Relaxed structures from a DFT study of MoOCl3 adsorbed on Mo(110)

They can include metastable forms and reference structures, such as a clean host or a free molecule. Learned potentials proposed many of the starting structures, and made any amorphous part.

A slab (Cl3Mo65O), relaxed in rev-vdW-DF2 with the first 32 atoms held:
69
Lattice="10.9074 0 0 -3.6358 10.2836 0 0 0 22.5" pbc="T T F"
Mo 0 0 6
Mo 2.727 0 6
Mo 5.454 0 6
Mo 8.181 0 6
Mo -0.909 2.571 6
Mo 1.818 2.571 6
Mo 4.545 2.571 6
Mo 7.272 2.571 6
Mo -1.818 5.142 6
Mo 0.909 5.142 6
Mo 3.636 5.142 6
Mo 6.363 5.142 6
Mo -2.727 7.713 6
Mo 0 7.713 6
Mo 2.727 7.713 6
Mo 5.454 7.713 6
Mo 0.909 1.285 8.226
Mo 3.636 1.285 8.226
Mo 6.363 1.285 8.226
Mo 9.089 1.285 8.226
Mo 0 3.856 8.226
Mo 2.727 3.856 8.226
Mo 5.454 3.856 8.226
Mo 8.181 3.856 8.226
Mo -0.909 6.427 8.226
Mo 1.818 6.427 8.226
Mo 4.545 6.427 8.226
Mo 7.272 6.427 8.226
Mo -1.818 8.998 8.226
Mo 0.909 8.998 8.226
Mo 3.636 8.998 8.226
Mo 6.363 8.998 8.226
Mo 0.018 0.011 10.426
Mo 2.724 7.675 10.446
Mo 2.727 0 10.453
Mo 5.45 0.009 10.456
Mo 8.205 0.004 10.456
Mo -0.902 2.58 10.47
Mo 1.819 2.573 10.469
Mo 4.556 2.558 10.46
Mo 7.266 2.578 10.457
Mo -1.819 5.147 10.463
Mo 0.9 5.136 10.453
Mo 3.623 5.134 10.455
Mo 6.364 5.138 10.468
Mo 0.015 7.698 10.482
Mo 5.454 7.739 10.478
Mo 8.16 7.736 10.487
Mo 9.124 1.272 12.547
Mo 0.856 9.005 12.548
Mo 0.92 1.258 12.593
Mo 3.613 1.277 12.609
Mo 5.508 3.808 12.632
Mo 8.218 3.837 12.598
Mo -0.004 3.861 12.608
Mo 2.704 3.855 12.556
Mo -0.884 6.408 12.608
Mo 4.519 6.427 12.584
Mo 7.325 6.36 12.615
Mo -1.861 9.013 12.611
Mo 3.599 9.037 12.581
Mo 6.296 1.309 12.669
Mo 1.812 6.434 12.791
Mo 6.426 8.998 12.928
Mo 4.285 7.873 14.635
Cl 5.667 5.683 14.699
O 5.996 8.784 14.755
Cl 3.277 10.224 14.842
Cl 2.168 6.701 15.269

A slab (Cl3Mo65O), relaxed in rev-vdW-DF2 with the first 32 atoms held:
69
Lattice="10.9074 0 0 -3.6358 10.2836 0 0 0 22.5" pbc="T T F"
Mo 0 0 6
Mo 2.727 0 6
Mo 5.454 0 6
Mo 8.181 0 6
Mo -0.909 2.571 6
Mo 1.818 2.571 6
Mo 4.545 2.571 6
Mo 7.272 2.571 6
Mo -1.818 5.142 6
Mo 0.909 5.142 6
Mo 3.636 5.142 6
Mo 6.363 5.142 6
Mo -2.727 7.713 6
Mo 0 7.713 6
Mo 2.727 7.713 6
Mo 5.454 7.713 6
Mo 0.909 1.285 8.226
Mo 3.636 1.285 8.226
Mo 6.363 1.285 8.226
Mo 9.089 1.285 8.226
Mo 0 3.856 8.226
Mo 2.727 3.856 8.226
Mo 5.454 3.856 8.226
Mo 8.181 3.856 8.226
Mo -0.909 6.427 8.226
Mo 1.818 6.427 8.226
Mo 4.545 6.427 8.226
Mo 7.272 6.427 8.226
Mo -1.818 8.998 8.226
Mo 0.909 8.998 8.226
Mo 3.636 8.998 8.226
Mo 6.363 8.998 8.226
Mo 7.244 2.541 10.427
Mo 9.979 2.568 10.448
Mo 4.536 10.268 10.442
Mo 2.71 0.012 10.475
Mo 10.895 0.011 10.464
Mo 1.814 2.566 10.466
Mo 4.529 2.567 10.451
Mo -1.795 5.149 10.467
Mo 3.65 5.141 10.48
Mo 6.367 5.13 10.476
Mo 0.915 5.173 10.482
Mo -2.724 7.713 10.467
Mo 0.019 7.727 10.463
Mo 2.747 7.706 10.456
Mo 5.465 7.71 10.456
Mo 1.817 10.275 10.476
Mo 3.63 1.286 12.625
Mo 6.364 1.264 12.55
Mo 9.11 1.271 12.619
Mo 2.866 3.801 12.599
Mo 8.121 3.807 12.594
Mo 0.078 3.861 12.642
Mo 4.52 6.434 12.609
Mo 7.261 6.508 12.629
Mo -1.832 9.031 12.593
Mo 0.93 8.987 12.571
Mo 3.636 8.961 12.613
Mo 6.342 9.019 12.581
Mo 0.95 1.322 12.659
Mo 5.464 3.877 12.712
Mo 1.831 6.383 12.713
Mo -0.91 6.478 12.698
O 0.362 5.465 14.023
Mo -1.569 4.633 14.523
Cl -0.531 2.277 14.752
Cl 6.956 3.735 14.941
Cl -2.349 6.927 14.866

A slab (Cl3Mo65O), relaxed in rev-vdW-DF2 with the first 32 atoms held:
69
Lattice="10.9074 0 0 -3.6358 10.2836 0 0 0 22.5" pbc="T T F"
Mo 0 0 6
Mo 2.727 0 6
Mo 5.454 0 6
Mo 8.181 0 6
Mo -0.909 2.571 6
Mo 1.818 2.571 6
Mo 4.545 2.571 6
Mo 7.272 2.571 6
Mo -1.818 5.142 6
Mo 0.909 5.142 6
Mo 3.636 5.142 6
Mo 6.363 5.142 6
Mo -2.727 7.713 6
Mo 0 7.713 6
Mo 2.727 7.713 6
Mo 5.454 7.713 6
Mo 0.909 1.285 8.226
Mo 3.636 1.285 8.226
Mo 6.363 1.285 8.226
Mo 9.089 1.285 8.226
Mo 0 3.856 8.226
Mo 2.727 3.856 8.226
Mo 5.454 3.856 8.226
Mo 8.181 3.856 8.226
Mo -0.909 6.427 8.226
Mo 1.818 6.427 8.226
Mo 4.545 6.427 8.226
Mo 7.272 6.427 8.226
Mo -1.818 8.998 8.226
Mo 0.909 8.998 8.226
Mo 3.636 8.998 8.226
Mo 6.363 8.998 8.226
Mo 0.914 5.133 10.443
Mo 3.625 5.149 10.449
Mo 2.737 7.711 10.443
Mo -3.632 10.281 10.447
Mo 8.176 0.014 10.486
Mo 4.528 2.54 10.456
Mo 1.812 2.562 10.459
Mo 7.251 2.586 10.491
Mo 9.984 2.571 10.486
Mo -1.811 5.151 10.452
Mo 6.386 5.168 10.456
Mo -2.727 7.729 10.466
Mo 0 7.713 10.471
Mo 5.46 7.721 10.46
Mo -0.924 10.278 10.466
Mo 1.811 10.273 10.452
Mo 0.912 1.282 12.614
Mo 3.624 1.304 12.634
Mo 0.039 3.872 12.604
Mo 2.655 3.913 12.642
Mo 5.379 3.909 12.592
Mo -0.894 6.422 12.563
Mo 1.791 6.446 12.6
Mo 7.25 6.432 12.634
Mo 4.467 6.476 12.642
Mo -1.838 9.012 12.594
Mo 0.919 8.985 12.563
Mo 3.634 8.957 12.603
Mo 6.367 8.996 12.614
Mo 6.395 1.196 12.713
Mo 9.188 1.216 12.653
Mo 8.276 3.856 12.713
O 7.918 2.114 13.995
Mo 6.3 3.258 14.589
Cl 4.181 4.754 14.786
Cl 4.955 1.214 14.893
Cl 7.778 5.207 14.894

A slab (Cl3Mo65O), relaxed in rev-vdW-DF2 with the first 32 atoms held:
69
Lattice="10.9074 0 0 -3.6358 10.2836 0 0 0 22.5" pbc="T T F"
Mo 0 0 6
Mo 2.727 0 6
Mo 5.454 0 6
Mo 8.181 0 6
Mo -0.909 2.571 6
Mo 1.818 2.571 6
Mo 4.545 2.571 6
Mo 7.272 2.571 6
Mo -1.818 5.142 6
Mo 0.909 5.142 6
Mo 3.636 5.142 6
Mo 6.363 5.142 6
Mo -2.727 7.713 6
Mo 0 7.713 6
Mo 2.727 7.713 6
Mo 5.454 7.713 6
Mo 0.909 1.285 8.226
Mo 3.636 1.285 8.226
Mo 6.363 1.285 8.226
Mo 9.089 1.285 8.226
Mo 0 3.856 8.226
Mo 2.727 3.856 8.226
Mo 5.454 3.856 8.226
Mo 8.181 3.856 8.226
Mo -0.909 6.427 8.226
Mo 1.818 6.427 8.226
Mo 4.545 6.427 8.226
Mo 7.272 6.427 8.226
Mo -1.818 8.998 8.226
Mo 0.909 8.998 8.226
Mo 3.636 8.998 8.226
Mo 6.363 8.998 8.226
Mo -0.892 2.601 10.443
Mo 0.93 5.147 10.449
Mo 3.648 5.118 10.45
Mo 2.716 7.679 10.421
Mo 2.726 0.007 10.456
Mo 10.9 0.003 10.477
Mo 1.817 2.568 10.471
Mo 4.564 2.563 10.474
Mo 7.287 2.561 10.498
Mo -1.81 5.138 10.469
Mo 6.359 5.134 10.463
Mo -0.013 7.721 10.466
Mo 5.433 7.706 10.466
Mo 8.167 7.721 10.469
Mo 1.807 10.282 10.453
Mo 4.549 10.273 10.465
Mo 1.826 6.414 12.543
Mo 0.96 1.246 12.595
Mo 3.671 1.29 12.601
Mo 0.057 3.823 12.612
Mo 2.74 3.873 12.612
Mo 5.447 3.918 12.612
Mo 8.136 3.908 12.641
Mo -0.898 6.443 12.593
Mo 7.362 6.392 12.589
Mo -1.803 8.989 12.619
Mo 0.882 9.009 12.615
Mo 3.509 9.013 12.59
Mo 9.108 1.272 12.654
Mo 4.598 6.453 12.675
Mo 6.324 1.318 12.761
Mo 6.449 8.972 12.773
O 4.848 8.112 13.94
Cl 9.517 3.117 14.541
Mo 4.508 10.098 14.524
Cl 6.887 9.637 15.241
Cl 6.562 1.4 15.304

A slab (Cl3Mo65O), relaxed in rev-vdW-DF2 with the first 32 atoms held:
69
Lattice="10.9074 0 0 -3.6358 10.2836 0 0 0 22.5" pbc="T T F"
Mo 0 0 6
Mo 2.727 0 6
Mo 5.454 0 6
Mo 8.181 0 6
Mo -0.909 2.571 6
Mo 1.818 2.571 6
Mo 4.545 2.571 6
Mo 7.272 2.571 6
Mo -1.818 5.142 6
Mo 0.909 5.142 6
Mo 3.636 5.142 6
Mo 6.363 5.142 6
Mo -2.727 7.713 6
Mo 0 7.713 6
Mo 2.727 7.713 6
Mo 5.454 7.713 6
Mo 0.909 1.285 8.226
Mo 3.636 1.285 8.226
Mo 6.363 1.285 8.226
Mo 9.089 1.285 8.226
Mo 0 3.856 8.226
Mo 2.727 3.856 8.226
Mo 5.454 3.856 8.226
Mo 8.181 3.856 8.226
Mo -0.909 6.427 8.226
Mo 1.818 6.427 8.226
Mo 4.545 6.427 8.226
Mo 7.272 6.427 8.226
Mo -1.818 8.998 8.226
Mo 0.909 8.998 8.226
Mo 3.636 8.998 8.226
Mo 6.363 8.998 8.226
Mo 0.892 5.111 10.445
Mo -2.719 7.703 10.448
Mo -0.016 7.723 10.441
Mo 0.006 0.001 10.481
Mo 5.465 0.007 10.466
Mo 8.178 0.023 10.462
Mo 1.816 2.555 10.47
Mo 4.536 2.573 10.475
Mo 7.259 2.578 10.458
Mo 9.986 2.568 10.468
Mo 3.631 5.144 10.468
Mo 6.357 5.141 10.473
Mo 9.085 5.13 10.452
Mo 2.767 7.733 10.471
Mo 5.461 7.735 10.47
Mo -0.896 10.28 10.452
Mo 1.745 6.415 12.52
Mo 0.922 1.269 12.569
Mo 3.638 1.261 12.611
Mo 6.37 1.266 12.624
Mo 9.054 1.276 12.594
Mo 8.21 3.841 12.614
Mo -0.027 3.865 12.63
Mo 7.323 6.428 12.582
Mo -0.963 6.479 12.625
Mo -1.843 9.017 12.613
Mo 0.848 9.031 12.628
Mo 6.394 9.01 12.565
Mo 2.76 3.838 12.699
Mo 5.526 3.818 12.656
Mo 4.601 6.422 12.726
Mo 3.576 8.988 12.724
O 3.912 7.678 14.268
Mo 2.88 5.935 14.592
Cl 0.686 7.268 14.688
Cl 1.49 3.84 14.904
Cl 5.161 4.998 14.899
